Relaxed structures from a DFT study of Y in place of Al at the 180° domain wall on (10-10) in wurtzite AlN

They can include metastable forms and reference structures, such as a clean host or a free molecule. Learned potentials proposed many of the starting structures, and made any amorphous part.

The defect with the wall at one place (Al215N216Y), relaxed in r2SCAN+rVV10:
432
Lattice="14.9181 0 0 0 12.4148 0 -0.0006 1.5534 24.2525" pbc="T T T"
N 2.71 2.242 0.942
Al 4.631 2.242 0.948
N 7.682 2.243 0.942
Al 9.602 2.243 0.949
N 12.656 2.243 0.947
N 2.712 5.347 0.944
N 7.682 5.346 0.943
Al 9.602 5.346 0.95
N 2.712 8.449 0.944
N 7.681 8.45 0.943
Al 9.602 8.449 0.95
N 2.711 11.554 0.942
Al 4.631 11.554 0.948
N 7.682 11.554 0.942
Al 9.602 11.554 0.949
N 12.656 11.553 0.947
Al 14.575 2.242 0.955
Al 4.632 5.347 0.95
N 12.653 5.347 0.952
Al 14.573 5.349 0.963
Al 4.632 8.449 0.95
N 12.653 8.449 0.951
Al 14.573 8.447 0.963
Al 14.575 11.554 0.954
N 0.241 0.691 1.819
Al 2.129 0.691 1.804
N 5.213 0.691 1.815
Al 7.1 0.691 1.804
N 10.185 0.691 1.815
Al 12.072 0.691 1.806
N 0.241 3.794 1.82
Al 2.129 3.794 1.805
N 5.213 3.794 1.815
Al 7.101 3.794 1.804
N 10.184 3.794 1.816
Al 12.072 3.794 1.808
N 0.242 6.898 1.827
Al 2.129 6.898 1.807
N 5.214 6.898 1.817
Al 7.101 6.898 1.805
N 10.183 6.898 1.817
Al 12.07 6.898 1.811
N 0.241 10.002 1.819
Al 2.129 10.002 1.804
N 5.214 10.002 1.815
Al 7.101 10.002 1.804
N 10.184 10.002 1.816
Al 12.071 10.002 1.807
N 2.72 0.691 3.602
Al 4.616 0.691 3.61
N 7.692 0.691 3.602
Al 9.588 0.691 3.61
N 12.665 0.691 3.604
Al 14.561 0.691 3.612
N 2.72 3.794 3.603
Al 4.616 3.794 3.61
N 7.692 3.794 3.603
Al 9.588 3.794 3.611
N 12.665 3.794 3.606
Al 14.561 3.794 3.613
N 2.721 6.898 3.604
Al 4.617 6.898 3.611
N 7.692 6.898 3.604
Al 9.587 6.898 3.612
N 12.664 6.898 3.607
Al 14.561 6.898 3.616
N 2.721 10.002 3.602
Al 4.616 10.002 3.61
N 7.692 10.002 3.603
Al 9.588 10.002 3.61
N 12.665 10.002 3.605
Al 14.561 10.003 3.612
N 0.234 2.242 4.498
Al 2.13 2.243 4.49
N 5.207 2.243 4.497
Al 7.102 2.243 4.49
N 10.178 2.242 4.498
Al 12.074 2.242 4.492
N 0.234 5.346 4.499
Al 2.13 5.346 4.49
N 5.207 5.346 4.498
Al 7.102 5.346 4.491
N 10.178 5.346 4.498
Al 12.074 5.346 4.492
N 0.234 8.451 4.497
Al 2.13 8.45 4.489
N 5.207 8.45 4.497
Al 7.102 8.45 4.49
N 10.178 8.45 4.497
Al 12.073 8.451 4.491
N 0.234 11.554 4.497
Al 2.13 11.554 4.489
N 5.207 11.554 4.497
Al 7.102 11.554 4.49
N 10.178 11.554 4.497
Al 12.074 11.554 4.491
N 2.728 2.243 6.284
Al 4.615 2.243 6.296
N 7.699 2.243 6.285
Al 9.586 2.243 6.296
N 12.672 2.243 6.286
Al 14.56 2.243 6.295
N 2.729 5.346 6.284
Al 4.616 5.346 6.296
N 7.699 5.346 6.285
Al 9.586 5.346 6.296
N 12.672 5.347 6.286
Al 14.56 5.347 6.296
N 2.73 8.45 6.282
Al 4.616 8.45 6.295
N 7.699 8.45 6.285
Al 9.585 8.45 6.295
N 12.672 8.45 6.284
Al 14.56 8.451 6.292
N 2.729 11.554 6.283
Al 4.616 11.554 6.296
N 7.699 11.554 6.285
Al 9.586 11.554 6.296
N 12.672 11.553 6.285
Al 14.56 11.553 6.295
Al 2.145 0.691 7.149
Al 2.145 3.795 7.149
Al 2.147 6.899 7.147
Al 12.087 6.899 7.15
Al 2.147 10.001 7.147
Al 12.087 10.001 7.15
N 0.226 0.69 7.152
N 5.197 0.691 7.158
Al 7.116 0.691 7.152
N 10.168 0.691 7.157
Al 12.088 0.691 7.151
N 0.226 3.795 7.152
N 5.197 3.794 7.158
Al 7.116 3.794 7.152
N 10.168 3.795 7.157
Al 12.088 3.795 7.151
N 0.227 6.901 7.15
N 5.197 6.899 7.157
Al 7.117 6.899 7.152
N 10.167 6.899 7.156
N 0.227 10 7.15
N 5.197 10.002 7.157
Al 7.117 10.002 7.152
N 10.167 10.002 7.156
Al 0.321 0.688 9.027
N 2.242 0.69 9.027
Al 5.295 0.691 9.035
N 7.214 0.691 9.03
Al 10.266 0.69 9.034
N 12.186 0.69 9.028
Al 0.322 3.797 9.027
N 2.242 3.796 9.027
Al 5.295 3.795 9.035
N 7.214 3.795 9.03
Al 10.267 3.796 9.035
N 12.186 3.796 9.028
Al 0.324 6.904 9.024
N 2.244 6.901 9.025
Al 5.296 6.9 9.035
N 7.214 6.899 9.029
Al 10.266 6.9 9.034
N 12.184 6.902 9.026
Al 0.324 9.997 9.024
N 2.244 10 9.025
Al 5.296 10.001 9.034
N 7.214 10.001 9.029
Al 10.266 10.001 9.034
N 12.184 9.999 9.026
Al 2.823 2.243 9.889
N 4.71 2.243 9.902
Al 7.796 2.243 9.892
N 9.684 2.243 9.901
Al 12.769 2.243 9.887
N 14.656 2.243 9.885
Al 2.826 5.349 9.886
N 4.713 5.348 9.901
Al 7.795 5.348 9.891
N 9.682 5.348 9.9
Al 12.768 5.351 9.885
N 14.656 5.356 9.881
Al 2.825 8.45 9.891
N 4.712 8.45 9.904
Al 7.796 8.45 9.893
N 9.683 8.45 9.903
Al 12.768 8.45 9.89
N 14.657 8.45 9.899
N 14.655 11.545 9.881
Al 2.826 11.552 9.886
N 4.713 11.553 9.901
Al 7.795 11.553 9.891
N 9.682 11.553 9.9
Al 12.768 11.55 9.885
Al 0.332 2.243 11.676
N 2.232 2.243 11.688
Al 5.311 2.243 11.695
N 7.204 2.243 11.69
Al 10.283 2.243 11.694
N 12.178 2.243 11.687
Al 5.311 5.35 11.694
N 7.204 5.349 11.69
Al 0.342 5.365 11.665
N 2.237 5.352 11.684
Al 10.281 5.35 11.693
N 12.173 5.355 11.68
Al 0.338 8.451 11.694
N 2.233 8.451 11.691
Al 5.311 8.451 11.698
N 7.205 8.451 11.691
Al 10.283 8.451 11.696
N 12.178 8.451 11.688
Al 0.342 11.536 11.666
N 2.237 11.55 11.685
N 12.173 11.546 11.68
Al 5.31 11.551 11.694
N 7.204 11.552 11.69
Al 10.281 11.551 11.693
N 14.661 3.822 12.523
N 14.661 13.079 12.523
Al 2.823 3.798 12.577
N 4.722 3.798 12.585
Al 7.793 3.796 12.579
N 9.687 3.796 12.578
Al 12.762 3.804 12.568
Al 2.821 6.899 12.585
N 4.719 6.899 12.589
Al 7.792 6.9 12.586
N 9.69 6.9 12.587
Al 12.764 6.9 12.582
N 14.665 6.9 12.583
Al 2.821 10.002 12.585
N 4.719 10.002 12.589
Al 7.792 10.001 12.586
N 9.69 10.001 12.587
Al 12.764 10.001 12.582
N 14.665 10.001 12.583
Al 2.823 13.104 12.577
N 4.722 13.103 12.585
Al 7.793 13.105 12.579
N 9.687 13.105 12.578
Al 12.762 13.097 12.568
Al 0.329 3.817 14.299
Al 0.329 13.084 14.3
N 2.234 3.793 14.375
Al 5.33 3.801 14.372
N 7.223 3.798 14.377
Al 10.264 3.806 14.372
N 12.149 3.819 14.357
Al 0.334 6.898 14.377
N 2.233 6.896 14.38
Al 5.307 6.9 14.381
N 7.203 6.901 14.379
Al 10.282 6.902 14.379
N 12.181 6.902 14.376
Al 0.334 10.004 14.377
N 2.233 10.005 14.381
Al 5.307 10.002 14.381
N 7.203 10 14.379
Al 10.282 9.999 14.379
N 12.181 9.999 14.376
N 2.234 13.109 14.375
Al 5.33 13.1 14.372
N 7.223 13.103 14.377
Al 10.264 13.095 14.372
N 12.149 13.082 14.357
N 14.571 2.244 14.992
Al 2.885 2.244 15.249
Al 12.72 2.243 15.197
N 4.769 2.243 15.251
Al 7.8 2.243 15.282
N 9.71 2.243 15.282
Al 2.823 5.344 15.278
N 4.726 5.344 15.28
Al 12.757 5.348 15.275
N 14.665 5.338 15.281
Al 7.796 5.354 15.274
N 9.686 5.355 15.274
Al 2.822 8.451 15.275
N 4.719 8.451 15.277
Al 7.793 8.451 15.276
N 9.69 8.451 15.277
Al 12.766 8.451 15.277
N 14.667 8.451 15.275
Al 7.796 11.548 15.274
N 9.685 11.547 15.274
Al 2.823 11.558 15.278
N 4.726 11.557 15.28
Al 12.757 11.553 15.275
N 14.665 11.564 15.281
Y 0.264 2.243 17.064
N 2.464 2.244 17.07
Al 5.294 2.244 17.071
N 7.208 2.244 17.07
Al 10.316 2.243 17.071
N 12.266 2.243 17.069
N 2.235 5.347 17.074
Al 0.33 5.414 17.091
Al 5.33 5.357 17.071
N 7.223 5.351 17.07
Al 10.264 5.359 17.067
N 12.15 5.372 17.06
Al 0.342 8.451 17.068
N 2.241 8.451 17.068
Al 5.308 8.451 17.07
N 7.204 8.451 17.069
Al 10.277 8.451 17.071
N 12.171 8.451 17.067
Al 0.33 11.488 17.091
Al 5.33 11.545 17.071
Al 10.264 11.543 17.067
N 12.15 11.529 17.06
N 2.235 11.556 17.074
N 7.223 11.551 17.07
Al 2.886 3.817 17.981
N 4.769 3.818 17.982
Al 7.801 3.791 17.965
N 9.71 3.791 17.967
Al 12.721 3.859 18.007
Al 2.827 6.902 17.97
N 4.724 6.901 17.969
Al 7.795 6.904 17.97
N 9.687 6.904 17.974
Al 12.764 6.909 17.968
N 14.661 6.944 17.978
Al 2.827 10 17.97
N 4.724 10.001 17.969
Al 7.795 9.998 17.97
N 9.687 9.997 17.974
Al 12.764 9.992 17.968
N 14.661 9.958 17.978
Al 12.721 13.043 18.007
Al 2.886 13.085 17.981
N 4.769 13.084 17.982
Al 7.801 13.111 17.965
N 9.71 13.111 17.967
N 14.574 4.028 18.11
N 14.573 12.873 18.111
Al 0.328 3.848 19.824
N 2.235 3.8 19.762
Al 5.329 3.8 19.773
N 7.224 3.797 19.766
Al 10.263 3.797 19.778
N 12.151 3.801 19.794
Al 0.329 6.907 19.775
N 2.233 6.899 19.762
Al 5.308 6.901 19.765
N 7.205 6.901 19.762
Al 10.28 6.901 19.766
N 12.179 6.9 19.764
Al 0.329 9.995 19.775
N 2.233 10.003 19.762
Al 5.308 10.002 19.765
N 7.205 10.001 19.762
Al 10.28 10.001 19.766
N 12.179 10.002 19.764
Al 0.328 13.054 19.824
N 2.235 13.102 19.762
Al 5.329 13.102 19.773
N 7.223 13.105 19.766
Al 10.263 13.105 19.778
N 12.151 13.101 19.794
Al 2.827 2.244 20.65
N 4.727 2.244 20.655
Al 7.8 2.244 20.66
N 9.686 2.244 20.669
Al 12.761 2.244 20.659
N 14.665 2.244 20.656
N 4.724 5.349 20.663
Al 2.828 5.352 20.659
Al 7.799 5.353 20.657
N 9.689 5.355 20.665
Al 12.768 5.355 20.671
N 14.662 5.382 20.717
Al 2.823 8.451 20.655
N 4.718 8.451 20.66
Al 7.798 8.451 20.654
N 9.693 8.451 20.662
Al 12.771 8.451 20.66
N 14.665 8.451 20.676
Al 7.798 11.549 20.657
N 9.689 11.547 20.665
Al 12.768 11.547 20.671
N 14.662 11.52 20.717
Al 2.828 11.551 20.659
N 4.724 11.553 20.663
N 2.227 2.244 22.445
N 7.198 5.348 22.45
N 2.227 8.451 22.45
N 7.198 8.451 22.447
N 7.198 11.554 22.45
Al 0.337 2.244 22.465
Al 5.31 2.244 22.459
N 7.196 2.244 22.451
Al 10.284 2.244 22.464
N 12.173 2.244 22.457
N 2.23 5.35 22.454
Al 5.311 5.349 22.462
Al 10.281 5.35 22.464
Al 0.342 5.36 22.492
N 12.167 5.352 22.462
Al 0.338 8.451 22.471
Al 5.311 8.451 22.458
Al 10.283 8.451 22.461
N 12.171 8.451 22.454
Al 0.342 11.542 22.492
N 2.23 11.553 22.454
Al 5.311 11.553 22.462
Al 10.281 11.552 22.464
N 12.167 11.551 22.462
Al 2.811 3.795 23.317
N 4.729 3.796 23.322
Al 7.781 3.796 23.317
N 9.7 3.796 23.324
Al 12.754 3.797 23.322
N 14.676 3.796 23.33
Al 2.813 6.902 23.32
N 4.731 6.901 23.325
Al 7.78 6.901 23.317
N 9.699 6.901 23.325
Al 12.756 6.902 23.327
N 14.676 6.908 23.346
Al 2.813 10.001 23.32
N 4.731 10.002 23.325
Al 7.78 10.002 23.317
N 9.699 10.001 23.325
Al 12.756 10 23.327
N 14.676 9.994 23.346
Al 2.811 13.108 23.317
N 4.729 13.107 23.322
Al 7.781 13.107 23.317
N 9.7 13.106 23.323
Al 12.754 13.105 23.322
N 14.676 13.107 23.33

The defect with the wall at one place (Al215N216Y), relaxed in r2SCAN+rVV10:
432
Lattice="14.9181 0 0 0 12.4148 0 -0.0006 1.5534 24.2525" pbc="T T T"
N 2.726 2.245 0.934
Al 4.644 2.244 0.943
N 7.696 2.244 0.938
Al 9.615 2.244 0.943
N 12.667 2.245 0.934
Al 14.587 2.248 0.933
N 2.726 5.343 0.934
Al 4.644 5.345 0.943
N 7.696 5.345 0.938
Al 9.615 5.345 0.943
N 12.667 5.344 0.934
Al 14.587 5.34 0.933
N 2.725 8.449 0.937
Al 4.644 8.449 0.943
N 7.696 8.45 0.939
Al 9.615 8.45 0.944
N 12.668 8.449 0.936
Al 14.589 8.447 0.936
N 2.725 11.555 0.937
Al 4.644 11.554 0.943
N 7.696 11.554 0.939
Al 9.615 11.553 0.944
N 12.668 11.555 0.936
Al 14.589 11.556 0.936
N 0.255 0.7 1.79
Al 2.143 0.695 1.794
N 5.229 0.692 1.809
Al 7.115 0.692 1.8
N 10.197 0.692 1.81
Al 12.084 0.693 1.795
N 0.253 3.794 1.808
Al 2.142 3.794 1.799
N 5.228 3.794 1.812
Al 7.115 3.794 1.802
N 10.198 3.794 1.813
Al 12.085 3.794 1.8
N 0.255 6.889 1.79
Al 2.143 6.894 1.794
N 5.228 6.897 1.809
Al 7.115 6.897 1.8
N 10.197 6.897 1.81
Al 12.084 6.896 1.795
N 0.255 10.002 1.794
Al 2.141 10.002 1.796
N 5.227 10.002 1.81
Al 7.114 10.002 1.8
N 10.2 10.002 1.811
Al 12.088 10.002 1.798
N 2.737 0.699 3.589
Al 4.629 0.694 3.602
N 7.706 0.693 3.599
Al 9.6 0.694 3.603
N 12.674 0.696 3.593
Al 14.569 0.709 3.575
N 2.732 3.795 3.597
Al 4.627 3.794 3.605
N 7.705 3.794 3.6
Al 9.6 3.794 3.607
N 12.677 3.795 3.6
Al 14.572 3.794 3.603
N 2.737 6.89 3.589
Al 4.629 6.895 3.602
N 7.706 6.896 3.599
Al 9.6 6.895 3.603
N 12.674 6.893 3.594
Al 14.569 6.88 3.575
N 2.732 10.002 3.596
Al 4.627 10.002 3.603
N 7.706 10.002 3.599
Al 9.599 10.002 3.604
N 12.678 10.002 3.597
Al 14.578 10.002 3.586
N 0.249 8.423 4.432
N 0.249 11.581 4.432
N 0.245 2.244 4.492
Al 2.146 2.244 4.491
N 5.22 2.244 4.496
Al 7.118 2.244 4.495
N 10.191 2.243 4.498
Al 12.09 2.243 4.494
N 0.245 5.345 4.492
Al 2.146 5.345 4.491
N 5.22 5.345 4.496
Al 7.118 5.345 4.495
N 10.191 5.346 4.498
Al 12.089 5.346 4.494
Al 2.148 8.441 4.478
N 5.223 8.449 4.487
Al 7.117 8.449 4.489
N 10.188 8.447 4.494
Al 12.087 8.448 4.486
Al 2.148 11.563 4.478
N 5.223 11.555 4.487
Al 7.117 11.555 4.488
N 10.188 11.556 4.494
Al 12.087 11.556 4.486
Al 14.581 8.428 6.209
Al 14.581 11.576 6.209
N 2.729 2.247 6.285
Al 4.628 2.246 6.288
N 7.707 2.245 6.288
Al 9.603 2.244 6.29
N 12.677 2.24 6.29
Al 14.576 2.242 6.286
N 2.729 5.343 6.285
Al 4.628 5.343 6.288
N 7.707 5.344 6.288
Al 9.603 5.346 6.29
N 12.677 5.349 6.29
Al 14.576 5.348 6.286
N 2.76 8.426 6.266
Al 4.646 8.439 6.281
N 7.687 8.447 6.286
Al 9.58 8.444 6.282
N 12.676 8.452 6.284
N 2.76 11.578 6.266
Al 4.646 11.565 6.281
N 7.687 11.557 6.286
Al 9.581 11.56 6.282
N 12.676 11.552 6.284
N 0.339 10.002 6.901
Al 2.19 10.002 7.106
N 0.245 0.682 7.19
Al 2.153 0.693 7.184
N 5.224 0.699 7.183
Al 7.114 0.697 7.183
N 10.184 0.688 7.189
Al 12.087 0.688 7.187
N 0.243 3.795 7.184
Al 2.144 3.795 7.186
N 5.219 3.795 7.186
Al 7.117 3.795 7.186
N 10.191 3.795 7.186
Al 12.088 3.795 7.184
N 0.245 6.908 7.19
Al 2.153 6.897 7.184
N 5.224 6.891 7.183
Al 7.114 6.892 7.183
N 10.184 6.901 7.189
Al 12.087 6.902 7.187
N 5.2 10.002 7.191
Al 7.11 10.002 7.191
N 10.141 10.002 7.16
Al 12.025 10.002 7.158
N 2.76 0.717 8.969
Al 4.646 0.703 8.976
N 7.686 0.695 8.979
Al 9.58 0.7 8.98
N 12.675 0.691 8.983
Al 14.58 0.758 9
N 2.739 3.795 8.976
Al 4.633 3.795 8.98
N 7.706 3.795 8.978
Al 9.602 3.795 8.979
N 12.669 3.795 8.977
Al 14.568 3.795 8.977
Al 14.58 6.832 9
N 2.76 6.873 8.969
Al 4.646 6.887 8.976
N 7.686 6.895 8.979
Al 9.58 6.889 8.98
N 12.675 6.899 8.983
N 2.644 10.002 8.978
Al 4.593 10.002 8.98
N 7.702 10.002 8.979
Al 9.615 10.002 8.98
N 12.446 10.002 8.978
Y 14.647 10.003 8.974
N 5.223 2.248 9.883
Al 7.115 2.248 9.879
N 10.186 2.245 9.878
Al 12.083 2.246 9.879
N 0.249 2.288 9.887
Al 2.145 2.253 9.877
N 0.249 5.302 9.887
Al 2.145 5.336 9.877
N 5.223 5.341 9.883
Al 7.115 5.342 9.879
N 10.186 5.345 9.878
Al 12.083 5.344 9.879
Al 2.189 8.387 9.916
N 10.141 8.428 9.891
Al 12.024 8.429 9.89
N 5.2 8.455 9.876
Al 7.109 8.455 9.874
N 5.2 11.55 9.876
Al 7.109 11.55 9.874
Al 2.189 11.618 9.916
N 10.141 11.576 9.891
Al 12.024 11.576 9.89
N 0.337 8.218 10.019
N 0.337 11.788 10.02
N 2.73 2.244 11.673
Al 4.63 2.245 11.675
N 7.705 2.245 11.671
Al 9.602 2.245 11.674
N 12.677 2.243 11.671
Al 14.581 2.251 11.684
N 2.73 5.346 11.673
Al 4.63 5.345 11.675
N 7.705 5.345 11.671
Al 9.602 5.345 11.674
N 12.677 5.347 11.671
Al 14.581 5.339 11.684
N 2.759 8.445 11.703
Al 4.647 8.449 11.687
N 7.686 8.449 11.675
Al 9.582 8.446 11.682
N 12.675 8.446 11.671
Al 14.581 8.398 11.733
N 2.759 11.56 11.703
Al 4.647 11.556 11.687
N 7.686 11.556 11.675
Al 9.582 11.559 11.682
N 12.675 11.559 11.671
Al 14.582 11.607 11.733
N 0.245 3.795 12.585
Al 2.139 3.795 12.569
N 5.216 3.795 12.571
Al 7.111 3.795 12.563
N 10.192 3.795 12.568
Al 12.087 3.795 12.564
N 0.248 6.864 12.626
Al 2.142 6.891 12.58
N 5.221 6.891 12.574
Al 7.111 6.893 12.566
N 10.186 6.897 12.572
Al 12.082 6.895 12.568
N 0.245 10.003 12.565
Al 2.149 10.003 12.568
N 5.223 10.002 12.578
Al 7.11 10.002 12.569
N 10.183 10.002 12.564
Al 12.083 10.003 12.559
N 0.248 13.141 12.626
Al 2.142 13.114 12.58
N 5.221 13.114 12.574
Al 7.111 13.112 12.566
N 10.186 13.108 12.572
Al 12.082 13.111 12.568
N 2.738 3.795 14.363
Al 4.627 3.795 14.37
N 7.712 3.795 14.356
Al 9.599 3.795 14.367
N 12.682 3.795 14.359
Al 14.572 3.795 14.38
N 2.742 6.895 14.371
Al 4.628 6.896 14.373
N 7.712 6.898 14.359
Al 9.599 6.897 14.371
N 12.679 6.897 14.363
Al 14.568 6.886 14.401
N 2.737 10.003 14.366
Al 4.625 10.003 14.373
N 7.713 10.003 14.36
Al 9.6 10.003 14.368
N 12.683 10.003 14.354
Al 14.573 10.003 14.373
N 2.742 13.111 14.371
Al 4.628 13.109 14.373
N 7.712 13.107 14.359
Al 9.599 13.108 14.371
N 12.679 13.108 14.363
Al 14.568 13.119 14.401
Al 2.154 2.246 15.236
N 5.211 2.245 15.234
Al 7.129 2.244 15.226
N 10.179 2.245 15.233
Al 12.097 2.246 15.229
Al 2.154 5.344 15.236
N 5.211 5.345 15.234
Al 7.129 5.346 15.226
N 10.179 5.346 15.233
Al 12.097 5.345 15.229
Al 2.155 8.449 15.231
N 0.233 8.451 15.239
N 5.21 8.45 15.232
Al 7.129 8.451 15.226
N 10.181 8.451 15.231
Al 12.099 8.452 15.225
N 0.233 11.554 15.239
Al 2.155 11.556 15.231
N 5.21 11.555 15.232
Al 7.129 11.555 15.226
N 10.181 11.554 15.231
Al 12.099 11.554 15.226
N 0.234 2.252 15.255
N 0.234 5.339 15.255
Al 0.338 2.247 17.125
N 2.257 2.245 17.113
Al 5.309 2.244 17.111
N 7.229 2.244 17.104
Al 10.278 2.244 17.111
N 12.198 2.244 17.105
Al 0.338 5.344 17.124
N 2.257 5.346 17.113
Al 5.309 5.347 17.111
N 7.229 5.347 17.104
Al 10.278 5.347 17.111
N 12.198 5.346 17.105
Al 0.335 8.452 17.115
N 2.255 8.451 17.108
Al 5.308 8.451 17.11
N 7.228 8.451 17.103
Al 10.28 8.451 17.109
N 12.2 8.451 17.103
Al 0.335 11.554 17.116
N 2.254 11.555 17.108
Al 5.308 11.555 17.11
N 7.228 11.555 17.103
Al 10.28 11.555 17.109
N 12.2 11.554 17.103
Al 2.841 3.795 17.972
N 4.727 3.795 17.979
Al 7.809 3.795 17.966
N 9.696 3.795 17.978
Al 12.781 3.795 17.968
N 14.668 3.795 17.988
Al 2.839 6.9 17.968
N 4.726 6.899 17.977
Al 7.81 6.899 17.965
N 9.697 6.9 17.976
Al 12.781 6.899 17.965
N 14.669 6.9 17.98
Al 2.838 10.003 17.967
N 4.725 10.003 17.976
Al 7.81 10.003 17.965
N 9.697 10.003 17.976
Al 12.782 10.003 17.965
N 14.669 10.003 17.98
Al 2.839 13.106 17.969
N 4.726 13.106 17.977
Al 7.81 13.106 17.965
N 9.697 13.106 17.977
Al 12.782 13.107 17.965
N 14.669 13.106 17.981
Al 0.35 3.795 19.777
N 2.246 3.795 19.768
Al 5.323 3.795 19.773
N 7.218 3.795 19.765
Al 10.294 3.795 19.772
N 12.189 3.795 19.765
Al 0.349 6.9 19.773
N 2.246 6.9 19.766
Al 5.323 6.9 19.771
N 7.218 6.899 19.764
Al 10.294 6.9 19.771
N 12.19 6.9 19.763
Al 0.349 10.003 19.773
N 2.246 10.003 19.766
Al 5.322 10.003 19.771
N 7.218 10.003 19.764
Al 10.294 10.003 19.771
N 12.19 10.003 19.764
Al 0.349 13.106 19.774
N 2.246 13.106 19.767
Al 5.322 13.106 19.772
N 7.218 13.106 19.764
Al 10.294 13.106 19.771
N 12.19 13.106 19.764
Al 12.78 5.348 20.65
Al 2.836 2.243 20.654
N 4.732 2.243 20.659
Al 7.808 2.243 20.652
N 9.704 2.243 20.659
Al 12.78 2.243 20.651
N 14.676 2.243 20.66
Al 2.837 5.348 20.652
N 4.733 5.348 20.659
Al 7.808 5.348 20.651
N 9.703 5.348 20.658
N 14.676 5.348 20.658
Al 2.836 8.451 20.652
N 4.732 8.451 20.659
Al 7.808 8.451 20.651
N 9.704 8.451 20.658
Al 12.78 8.451 20.65
N 14.676 8.451 20.658
Al 2.836 11.554 20.653
N 4.732 11.555 20.659
Al 7.808 11.555 20.651
N 9.704 11.555 20.659
Al 12.78 11.555 20.651
N 14.676 11.554 20.659
N 2.238 2.244 22.448
N 7.211 2.244 22.447
N 12.181 2.244 22.445
N 2.238 5.348 22.445
N 7.212 5.348 22.446
N 12.18 5.348 22.443
N 2.238 8.451 22.447
N 7.211 8.451 22.446
N 12.181 8.451 22.444
N 2.238 11.555 22.447
N 7.211 11.555 22.446
N 12.182 11.555 22.445
Al 0.35 2.244 22.457
Al 5.324 2.244 22.457
Al 10.295 2.244 22.457
Al 0.351 5.348 22.453
Al 5.325 5.348 22.456
Al 10.294 5.348 22.456
Al 0.35 8.45 22.456
Al 5.324 8.451 22.457
Al 10.295 8.451 22.457
Al 0.35 11.555 22.456
Al 5.324 11.555 22.457
Al 10.295 11.555 22.457
Al 2.823 3.797 23.311
N 4.743 3.796 23.317
Al 7.794 3.796 23.313
N 9.713 3.796 23.319
Al 12.763 3.797 23.309
N 14.683 3.798 23.311
Al 2.823 6.899 23.311
N 4.743 6.899 23.317
Al 7.794 6.899 23.313
N 9.713 6.899 23.319
Al 12.763 6.899 23.309
N 14.683 6.897 23.312
Al 2.822 10.003 23.312
N 4.742 10.003 23.318
Al 7.794 10.003 23.313
N 9.713 10.003 23.319
Al 12.765 10.003 23.31
N 14.684 10.002 23.313
Al 2.822 13.107 23.312
N 4.742 13.107 23.318
Al 7.794 13.107 23.313
N 9.713 13.107 23.319
Al 12.765 13.107 23.311
N 14.684 13.107 23.314
